Tetragonal Cu2ScN2I from first principles

This crystal was derived from Cu2AlN2I (I-4m2; itself a randomly generated crystal) by replacing Al by Sc.

Method
Structure relaxed by PBE in the program VASP. Relaxed separately: the machine-learned potential SevenNet-l3i5 and PBEsol (Quantum ESPRESSO).

Computing times, on virtual CPUs of a shared server
Method | k-points | One run
PBE (VASP) | 10×10×10 | not given
PBEsol (Quantum ESPRESSO) | 10×10×10 | 1.9 min on 4 CPUs
r2SCAN (GPAW) | 10×10×10 | not given
SevenNet-l3i5 | n/a | under 1 s on 1 CPU
One run is the wall time to compute the 6-atom cell from scratch, at fixed geometry with those k-points, plus any analysis of its bands, orbitals and charges, which differs between methods.

The density of states is a broadened average over interpolated bands, and can be 20% or more from the value at the Fermi level itself. The formation energy's elemental references include the I2 molecule.

Structure
The crystal is tetragonal (I-4m2). Its primitive cell in fractional coordinates:
a, b, c = 4.044, 4.044, 6.107 Å; α, β, γ = 109.34°, 70.66°, 90°
N 0.6853 0.3147 0.6294
N 0.3147 0.6853 0.3706
Sc 0.75 0.75 0.5
Cu 0.5 0.5 0
Cu 0.25 0.25 0.5
I 0 0 0

Stability
At 0 K, local-orbital BLYP in the program SIESTA finds no imaginary vibration at the zone centre.

Properties
Property | PBE | SevenNet-l3i5 | PBEsol
Formation energy (eV/atom) | −0.271 | −0.250 | −0.402
Volume per atom (Å³) | 14.71 | 14.57 | 13.96
Bulk modulus (GPa) | n/a | 127 | n/a
Density of states at E_F (states/eV per atom) | 0.33 | n/a | 0.32
Shear modulus (GPa) | n/a | 29 | n/a
Highest phonon at Γ (cm⁻¹) | n/a | 498 | n/a

It has no band gap in PBE, and the states at the Fermi level are mainly Cu d and N p.